Relaxed crystal structures

CsSmZnTe3 (Cmcm), relaxed in r2SCAN:
{"group": "Cmcm", "cell": {"a": 4.473, "b": 17.09, "c": 11.891}, "sites": [["Cs", "4c", 0, 0.2557, 0.25], ["Sm", "4a", 0, 0, 0], ["Zn", "4c", 0, 0.5383, 0.25], ["Te", "4c", 0, 0.9418, 0.25], ["Te", "8f", 0, 0.3784, 0.5627]]}
